Relaxed structures from a DFT study of Si on Mo's site at the 1/2⟨111⟩ 71° mixed dislocation in Mo (Im-3m)

They can include metastable forms and reference structures, such as a clean host or a free molecule. Learned potentials proposed many of the starting structures, and made any amorphous part.

The defect in the dipole's cell (Mo608Si), relaxed in PBEsol with the first 420 atoms held:
609
Lattice="37.2058 0 -0.4518 1.2365 31.0146 0.4354 0 0 8.1315" pbc="T T T"
Mo 36.503 13.11 -0.17
Mo 28.993 4.07 -0.117
Mo 36.82 4.25 -0.085
Mo 21.181 4.267 -0.144
Mo 25.13 6.333 -0.12
Mo 32.86 6.316 -0.112
Mo 17.371 6.608 -0.111
Mo 28.992 8.49 -0.117
Mo 36.648 8.634 -0.127
Mo 21.357 8.67 -0.1
Mo 32.789 10.741 -0.128
Mo 25.204 10.775 -0.101
Mo 28.992 12.929 -0.115
Mo 21.506 13.174 -0.055
Mo 13.905 9.036 0.001
Mo 17.725 11.089 -0.047
Mo 14.124 13.567 0.037
Mo 17.855 15.637 0.018
Mo 10.41 11.468 0.111
Mo 10.399 15.875 0.106
Mo 6.924 9.01 0.228
Mo 6.688 13.537 0.182
Mo 2.95 15.581 0.2
Mo 3.434 6.584 0.337
Mo 3.089 11.046 0.273
Mo 3.693 2.279 0.429
Mo 7.634 4.643 0.438
Mo 38.205 30.953 0.424
Mo 7.77 0.3 0.521
Mo 15.705 0.194 0.643
Mo 11.747 2.535 0.604
Mo 19.779 2.158 0.719
Mo 15.888 4.507 0.737
Mo 11.963 6.821 0.708
Mo 35.222 15.301 0.719
Mo 35.569 2.031 0.842
Mo 31.592 4.093 0.797
Mo 23.794 4.17 0.767
Mo 27.705 6.286 0.785
Mo 35.445 6.386 0.794
Mo 19.969 6.503 0.786
Mo 31.546 8.502 0.784
Mo 23.896 8.584 0.795
Mo 16.336 8.886 0.841
Mo 27.727 10.72 0.792
Mo 35.31 10.815 0.764
Mo 20.198 10.967 0.831
Mo 31.505 12.939 0.774
Mo 23.987 13.062 0.827
Mo 16.582 13.432 0.902
Mo 20.321 15.509 0.894
Mo 5.072 28.987 0.946
Mo 9.275 9.206 1.041
Mo 12.848 11.391 0.952
Mo 9.16 13.642 1.036
Mo 12.898 15.846 0.98
Mo 16.654 17.957 0.961
Mo 9.136 18.08 1.014
Mo 5.331 20.204 1.024
Mo 12.914 20.298 0.997
Mo 16.745 22.435 0.993
Mo 9.094 22.517 1.004
Mo 5.196 24.632 0.994
Mo 12.935 24.733 1.003
Mo 16.847 26.849 1.021
Mo 9.049 26.926 0.991
Mo 12.955 29.146 1.013
Mo 5.542 11.198 1.137
Mo 5.418 15.718 1.07
Mo 1.664 17.777 1.082
Mo 6.079 6.699 1.244
Mo 1.978 8.735 1.219
Mo 1.771 13.242 1.159
Mo 2.253 4.361 1.279
Mo 2.436 0.066 1.365
Mo 6.379 2.417 1.367
Mo 10.411 0.344 1.469
Mo 10.405 4.759 1.465
Mo 18.37 0.067 1.57
Mo 14.434 2.425 1.569
Mo 37.691 15.438 1.589
Mo 26.396 4.1 1.68
Mo 34.199 4.157 1.712
Mo 18.549 4.379 1.656
Mo 30.28 6.28 1.691
Mo 22.553 6.41 1.687
Mo 14.726 6.717 1.691
Mo 26.442 8.519 1.693
Mo 34.1 8.553 1.686
Mo 18.83 8.77 1.719
Mo 30.258 10.707 1.687
Mo 22.694 10.862 1.719
Mo 26.483 12.975 1.71
Mo 34.012 13.005 1.66
Mo 15.277 11.234 1.798
Mo 19.039 13.299 1.776
Mo 19.135 17.845 1.843
Mo 11.562 9.219 1.891
Mo 11.65 13.653 1.893
Mo 7.902 15.827 1.942
Mo 15.384 15.757 1.855
Mo 11.649 18.09 1.903
Mo 15.437 20.244 1.889
Mo 7.852 20.278 1.916
Mo 3.993 22.384 1.915
Mo 11.648 22.529 1.905
Mo 7.78 24.703 1.9
Mo 15.511 24.686 1.909
Mo 3.821 26.769 1.873
Mo 11.648 26.949 1.905
Mo 7.714 29.086 1.871
Mo 15.577 29.082 1.937
Mo 7.973 11.368 1.982
Mo 4.231 13.387 2.03
Mo 4.138 17.908 1.959
Mo 0.83 6.478 2.149
Mo 4.482 8.855 2.097
Mo 0.609 10.919 2.105
Mo 1.02 2.149 2.216
Mo 4.919 4.491 2.198
Mo 8.834 6.815 2.218
Mo 5.109 0.192 2.293
Mo 9.07 2.532 2.331
Mo 13.05 0.301 2.416
Mo 17.114 2.289 2.507
Mo 13.177 4.653 2.495
Mo 36.503 13.11 2.54
Mo 28.993 4.07 2.593
Mo 36.82 4.25 2.625
Mo 21.181 4.267 2.567
Mo 25.13 6.333 2.59
Mo 32.86 6.316 2.599
Mo 17.371 6.608 2.6
Mo 28.992 8.49 2.594
Mo 36.648 8.634 2.584
Mo 21.357 8.67 2.61
Mo 32.789 10.741 2.583
Mo 25.204 10.775 2.61
Mo 28.992 12.929 2.596
Mo 13.905 9.036 2.712
Mo 17.725 11.089 2.663
Mo 21.506 13.174 2.656
Mo 14.124 13.567 2.748
Mo 17.855 15.637 2.729
Mo 2.414 28.87 2.735
Mo 10.41 11.467 2.822
Mo 10.399 15.875 2.816
Mo 6.629 18.014 2.839
Mo 14.158 18.044 2.789
Mo 2.826 20.1 2.846
Mo 17.947 20.157 2.78
Mo 10.383 20.311 2.812
Mo 6.541 22.465 2.813
Mo 14.199 22.5 2.805
Mo 2.604 24.541 2.802
Mo 10.36 24.739 2.807
Mo 6.441 26.862 2.786
Mo 14.244 26.919 2.819
Mo 10.339 29.147 2.796
Mo 6.924 9.01 2.939
Mo 6.688 13.537 2.893
Mo 2.95 15.581 2.911
Mo 18.212 28.98 2.86
Mo 3.434 6.584 3.047
Mo 3.089 11.046 2.983
Mo 3.693 2.279 3.139
Mo 7.634 4.643 3.148
Mo 38.205 30.953 3.135
Mo 7.77 0.3 3.232
Mo 11.747 2.535 3.315
Mo 15.705 0.194 3.353
Mo 19.779 2.158 3.43
Mo 15.888 4.507 3.448
Mo 11.963 6.821 3.419
Mo 35.222 15.301 3.429
Mo 31.592 4.093 3.508
Mo 23.794 4.17 3.477
Mo 27.705 6.286 3.495
Mo 35.445 6.386 3.505
Mo 19.969 6.503 3.497
Mo 31.546 8.502 3.495
Mo 23.896 8.584 3.505
Mo 27.727 10.72 3.502
Mo 35.31 10.815 3.475
Mo 20.198 10.967 3.542
Mo 31.505 12.939 3.485
Mo 23.987 13.062 3.537
Mo 35.569 2.031 3.553
Mo 16.336 8.886 3.552
Mo 16.582 13.432 3.612
Mo 20.321 15.509 3.605
Mo 12.848 11.391 3.662
Mo 9.16 13.642 3.746
Mo 12.898 15.846 3.691
Mo 16.654 17.957 3.672
Mo 9.136 18.08 3.725
Mo 5.331 20.204 3.735
Mo 12.914 20.298 3.707
Mo 16.745 22.435 3.704
Mo 9.094 22.517 3.714
Mo 5.196 24.632 3.704
Mo 12.935 24.733 3.714
Mo 16.847 26.849 3.732
Mo 9.049 26.926 3.701
Mo 5.072 28.987 3.657
Mo 12.955 29.146 3.724
Mo 9.274 9.205 3.752
Mo 5.542 11.198 3.848
Mo 5.418 15.718 3.78
Mo 1.664 17.777 3.792
Mo 1.978 8.735 3.929
Mo 1.771 13.242 3.869
Mo 2.253 4.361 3.99
Mo 6.079 6.699 3.954
Mo 2.436 0.066 4.075
Mo 6.379 2.417 4.078
Mo 10.411 0.344 4.179
Mo 10.405 4.759 4.176
Mo 18.37 0.067 4.28
Mo 14.434 2.425 4.279
Mo 37.691 15.438 4.299
Mo 26.396 4.1 4.39
Mo 34.199 4.157 4.423
Mo 18.549 4.379 4.367
Mo 30.28 6.28 4.402
Mo 22.553 6.41 4.398
Mo 14.726 6.717 4.402
Mo 26.442 8.519 4.404
Mo 34.1 8.553 4.396
Mo 18.83 8.77 4.429
Mo 30.258 10.707 4.397
Mo 22.694 10.862 4.429
Mo 26.483 12.975 4.42
Mo 34.012 13.005 4.37
Mo 15.277 11.234 4.509
Mo 19.039 13.299 4.487
Mo 11.562 9.219 4.602
Mo 11.65 13.653 4.603
Mo 15.384 15.757 4.565
Mo 19.135 17.845 4.553
Mo 11.649 18.09 4.613
Mo 15.437 20.244 4.6
Mo 7.852 20.278 4.627
Mo 3.993 22.384 4.626
Mo 11.648 22.529 4.616
Mo 7.78 24.703 4.61
Mo 15.511 24.686 4.619
Mo 3.821 26.769 4.584
Mo 11.648 26.949 4.616
Mo 7.714 29.086 4.581
Mo 15.577 29.082 4.647
Mo 7.973 11.368 4.693
Mo 4.231 13.387 4.741
Mo 7.902 15.827 4.653
Mo 4.138 17.908 4.669
Mo 4.482 8.855 4.808
Mo 0.609 10.919 4.816
Mo 1.02 2.149 4.926
Mo 4.919 4.491 4.909
Mo 0.83 6.478 4.86
Mo 8.834 6.815 4.928
Mo 5.109 0.192 5.004
Mo 9.07 2.532 5.041
Mo 13.05 0.301 5.126
Mo 17.114 2.289 5.218
Mo 13.177 4.653 5.205
Mo 28.993 4.07 5.304
Mo 36.82 4.25 5.336
Mo 21.181 4.267 5.277
Mo 25.13 6.333 5.301
Mo 32.86 6.316 5.309
Mo 17.371 6.608 5.31
Mo 28.992 8.49 5.304
Mo 36.648 8.634 5.294
Mo 21.357 8.67 5.321
Mo 32.788 10.741 5.293
Mo 25.204 10.775 5.32
Mo 28.992 12.929 5.307
Mo 36.503 13.11 5.251
Mo 13.905 9.036 5.422
Mo 17.725 11.089 5.374
Mo 21.506 13.174 5.366
Mo 17.855 15.637 5.439
Mo 2.414 28.87 5.445
Mo 10.41 11.467 5.532
Mo 14.124 13.567 5.459
Mo 10.399 15.875 5.527
Mo 14.158 18.044 5.5
Mo 17.947 20.157 5.49
Mo 10.383 20.311 5.522
Mo 6.541 22.465 5.524
Mo 14.199 22.5 5.516
Mo 2.604 24.541 5.512
Mo 10.36 24.739 5.518
Mo 6.441 26.862 5.497
Mo 14.244 26.919 5.529
Mo 10.339 29.147 5.507
Mo 6.924 9.01 5.649
Mo 6.688 13.537 5.603
Mo 2.95 15.581 5.621
Mo 6.629 18.014 5.55
Mo 2.826 20.1 5.556
Mo 18.212 28.98 5.57
Mo 3.089 11.046 5.694
Mo 3.693 2.279 5.85
Mo 3.434 6.584 5.758
Mo 38.205 30.953 5.845
Mo 7.77 0.3 5.942
Mo 7.634 4.642 5.859
Mo 11.747 2.535 6.025
Mo 15.705 0.194 6.064
Mo 19.779 2.158 6.14
Mo 11.963 6.821 6.129
Mo 35.222 15.301 6.14
Mo 31.592 4.093 6.218
Mo 23.794 4.17 6.188
Mo 15.888 4.507 6.158
Mo 27.705 6.286 6.206
Mo 35.445 6.386 6.215
Mo 19.969 6.503 6.207
Mo 31.546 8.502 6.205
Mo 23.896 8.584 6.216
Mo 27.727 10.72 6.213
Mo 35.31 10.815 6.185
Mo 31.505 12.939 6.195
Mo 23.987 13.062 6.248
Mo 35.569 2.031 6.263
Mo 16.336 8.886 6.262
Mo 20.198 10.967 6.252
Mo 16.582 13.432 6.323
Mo 20.321 15.509 6.315
Mo 12.848 11.39 6.373
Mo 12.898 15.846 6.401
Mo 16.654 17.957 6.382
Mo 9.136 18.08 6.435
Mo 5.331 20.204 6.445
Mo 12.914 20.298 6.418
Mo 16.745 22.435 6.415
Mo 9.094 22.517 6.425
Mo 5.196 24.632 6.415
Mo 12.935 24.733 6.424
Mo 16.847 26.849 6.442
Mo 9.049 26.926 6.412
Mo 5.072 28.987 6.367
Mo 12.955 29.146 6.434
Mo 9.274 9.206 6.463
Mo 9.16 13.642 6.457
Mo 5.418 15.718 6.491
Mo 1.664 17.777 6.503
Mo 1.978 8.735 6.64
Mo 5.542 11.198 6.558
Mo 1.771 13.242 6.58
Mo 2.253 4.361 6.7
Mo 6.079 6.699 6.665
Mo 2.436 0.066 6.786
Mo 6.379 2.417 6.789
Mo 10.411 0.344 6.89
Mo 10.405 4.758 6.887
Mo 18.37 0.067 6.991
Mo 14.434 2.425 6.99
Mo 37.691 15.438 7.009
Mo 26.396 4.1 7.101
Mo 34.199 4.157 7.134
Mo 18.549 4.379 7.078
Mo 30.28 6.28 7.113
Mo 22.553 6.41 7.109
Mo 14.726 6.717 7.113
Mo 26.442 8.519 7.115
Mo 34.1 8.553 7.107
Mo 18.83 8.77 7.14
Mo 30.258 10.707 7.108
Mo 22.694 10.862 7.14
Mo 26.483 12.975 7.131
Mo 34.012 13.005 7.081
Mo 15.277 11.234 7.22
Mo 19.039 13.299 7.198
Mo 11.562 9.219 7.313
Mo 11.65 13.653 7.314
Mo 15.384 15.757 7.276
Mo 19.135 17.845 7.264
Mo 11.649 18.09 7.324
Mo 15.437 20.244 7.311
Mo 7.852 20.278 7.338
Mo 3.993 22.384 7.337
Mo 11.648 22.529 7.327
Mo 7.78 24.703 7.321
Mo 15.511 24.686 7.33
Mo 3.821 26.769 7.295
Mo 11.648 26.949 7.327
Mo 7.714 29.086 7.292
Mo 7.973 11.368 7.404
Mo 7.902 15.827 7.364
Mo 4.138 17.908 7.38
Mo 15.577 29.082 7.358
Mo 4.482 8.855 7.519
Mo 0.609 10.919 7.527
Mo 4.231 13.387 7.452
Mo 1.02 2.149 7.637
Mo 4.919 4.491 7.62
Mo 0.83 6.478 7.571
Mo 8.834 6.815 7.639
Mo 5.109 0.192 7.715
Mo 13.05 0.301 7.837
Mo 9.07 2.532 7.752
Mo 17.114 2.289 7.929
Mo 13.177 4.653 7.916
Mo 14.158 18.044 8.211
Mo 17.947 20.157 8.201
Mo 10.383 20.311 8.233
Mo 6.541 22.465 8.235
Mo 14.199 22.5 8.227
Mo 2.604 24.541 8.223
Mo 10.36 24.739 8.229
Mo 6.441 26.862 8.208
Mo 14.244 26.919 8.24
Mo 2.414 28.87 8.156
Mo 10.339 29.147 8.218
Mo 6.629 18.014 8.261
Mo 2.826 20.1 8.267
Mo 18.212 28.98 8.281
Mo 32.736 15.197 -0.157
Mo 25.065 1.933 -0.144
Mo 32.927 1.935 -0.08
Mo 25.26 15.262 -0.069
Mo 21.601 17.716 0.009
Mo 25.353 19.765 -0.021
Mo 21.803 22.246 0.066
Mo 25.903 24.277 0.106
Mo 22.096 26.637 0.136
Mo 26.219 28.574 0.236
Mo 22.276 30.948 0.222
Mo 30.27 26.264 0.337
Mo 30.233 30.669 0.33
Mo 34.265 28.605 0.427
Mo 34.58 24.318 0.545
Mo 35.095 19.822 0.647
Mo 31.475 17.391 0.746
Mo 31.371 21.799 0.719
Mo 27.685 1.87 0.78
Mo 27.745 15.177 0.805
Mo 27.796 19.653 0.821
Mo 24.06 17.581 0.883
Mo 24.281 22.115 0.935
Mo 20.439 20.05 0.955
Mo 1.458 22.283 1.021
Mo 20.674 24.517 1.001
Mo 1.184 26.658 0.962
Si 28.666 24.234 1.142
Mo 24.758 26.5 1.06
Mo 20.866 28.859 1.072
Mo 28.902 28.475 1.205
Mo 24.942 30.815 1.155
Mo 32.87 30.718 1.272
Mo 33.026 26.383 1.362
Mo 36.951 28.743 1.362
Mo 37.551 19.972 1.514
Mo 33.716 22.01 1.55
Mo 37.209 24.435 1.452
Mo 22.429 2.037 1.642
Mo 33.948 17.486 1.602
Mo 30.301 1.872 1.706
Mo 30.241 15.15 1.679
Mo 26.52 17.458 1.744
Mo 30.217 19.584 1.666
Mo 22.786 15.378 1.767
Mo 22.909 19.922 1.831
Mo 26.692 21.956 1.768
Mo 19.282 22.35 1.888
Mo 23.263 24.403 1.904
Mo 19.462 26.753 1.933
Mo 23.536 28.722 2
Mo 27.468 26.356 2.055
Mo 27.594 30.708 2.094
Mo 31.581 28.488 2.183
Mo 35.533 30.829 2.208
Mo 31.856 24.199 2.295
Mo 35.73 26.531 2.303
Mo 36.158 22.163 2.399
Mo 36.408 17.632 2.468
Mo 32.663 19.654 2.51
Mo 29.067 21.929 2.545
Mo 25.066 1.933 2.566
Mo 32.926 1.933 2.63
Mo 32.736 15.198 2.553
Mo 25.26 15.262 2.642
Mo 28.991 17.379 2.598
Mo 21.601 17.717 2.72
Mo 25.361 19.783 2.687
Mo 21.803 22.246 2.778
Mo 25.914 24.284 2.813
Mo 18.089 24.61 2.812
Mo 22.097 26.637 2.847
Mo 22.275 30.949 2.932
Mo 30.26 26.258 3.048
Mo 26.211 28.587 2.95
Mo 30.231 30.67 3.041
Mo 34.266 28.607 3.139
Mo 34.562 24.323 3.254
Mo 35.094 19.822 3.358
Mo 31.356 21.82 3.441
Mo 27.685 1.869 3.491
Mo 27.744 15.178 3.514
Mo 31.476 17.389 3.456
Mo 27.798 19.645 3.534
Mo 24.059 17.58 3.592
Mo 20.439 20.05 3.666
Mo 24.287 22.121 3.654
Mo 1.457 22.283 3.731
Mo 20.671 24.517 3.714
Mo 1.184 26.658 3.672
Mo 28.696 24.225 3.826
Mo 24.765 26.495 3.773
Mo 20.867 28.859 3.783
Mo 28.899 28.473 3.914
Mo 24.94 30.819 3.867
Mo 32.872 30.72 3.984
Mo 33.026 26.383 4.074
Mo 36.95 28.741 4.073
Mo 37.551 19.972 4.225
Mo 37.21 24.435 4.163
Mo 33.949 17.485 4.313
Mo 33.711 22.012 4.259
Mo 30.3 1.874 4.415
Mo 22.432 2.033 4.353
Mo 30.241 15.151 4.39
Mo 30.218 19.586 4.367
Mo 22.786 15.379 4.478
Mo 26.519 17.458 4.453
Mo 22.913 19.923 4.539
Mo 26.716 21.965 4.468
Mo 19.281 22.348 4.598
Mo 23.274 24.404 4.608
Mo 19.461 26.753 4.643
Mo 23.537 28.723 4.709
Mo 27.473 26.352 4.758
Mo 27.595 30.707 4.805
Mo 31.572 28.476 4.889
Mo 35.536 30.829 4.918
Mo 31.841 24.2 4.996
Mo 35.726 26.529 5.013
Mo 36.158 22.164 5.108
Mo 36.408 17.632 5.178
Mo 32.659 19.659 5.221
Mo 25.066 1.934 5.278
Mo 32.925 1.932 5.342
Mo 32.737 15.196 5.264
Mo 28.993 17.376 5.309
Mo 29.056 21.816 5.295
Mo 25.259 15.259 5.352
Mo 21.6 17.716 5.431
Mo 25.36 19.774 5.398
Mo 21.801 22.249 5.489
Mo 25.926 24.286 5.535
Mo 18.088 24.61 5.523
Mo 22.1 26.634 5.558
Mo 22.274 30.949 5.644
Mo 26.225 28.565 5.665
Mo 30.261 26.255 5.765
Mo 30.233 30.667 5.753
Mo 34.263 28.607 5.851
Mo 34.569 24.32 5.969
Mo 35.094 19.821 6.067
Mo 27.686 1.87 6.201
Mo 27.744 15.177 6.224
Mo 31.476 17.389 6.166
Mo 27.795 19.642 6.249
Mo 31.35 21.83 6.157
Mo 24.059 17.578 6.302
Mo 20.44 20.05 6.375
Mo 24.288 22.12 6.355
Mo 1.457 22.282 6.442
Mo 20.67 24.516 6.423
Mo 1.185 26.658 6.383
Mo 24.76 26.497 6.483
Mo 20.865 28.858 6.493
Mo 28.726 24.205 6.578
Mo 28.901 28.476 6.625
Mo 24.943 30.814 6.576
Mo 32.875 30.723 6.691
Mo 33.019 26.376 6.782
Mo 36.95 28.742 6.782
Mo 37.551 19.973 6.935
Mo 37.211 24.435 6.872
Mo 33.948 17.485 7.024
Mo 33.716 22.009 6.966
Mo 30.301 1.872 7.127
Mo 22.431 2.035 7.064
Mo 30.241 15.15 7.101
Mo 30.218 19.576 7.085
Mo 22.786 15.379 7.189
Mo 26.52 17.455 7.165
Mo 22.91 19.92 7.249
Mo 26.696 21.948 7.173
Mo 19.281 22.35 7.31
Mo 23.276 24.406 7.324
Mo 19.462 26.753 7.354
Mo 23.536 28.722 7.42
Mo 27.5 26.319 7.482
Mo 27.595 30.707 7.515
Mo 31.577 28.482 7.605
Mo 35.534 30.829 7.63
Mo 31.853 24.191 7.722
Mo 35.729 26.531 7.723
Mo 36.16 22.162 7.819
Mo 36.408 17.632 7.889
Mo 32.661 19.659 7.929
Mo 28.991 17.378 8.021
Mo 29.037 21.911 8.032
Mo 18.088 24.61 8.234
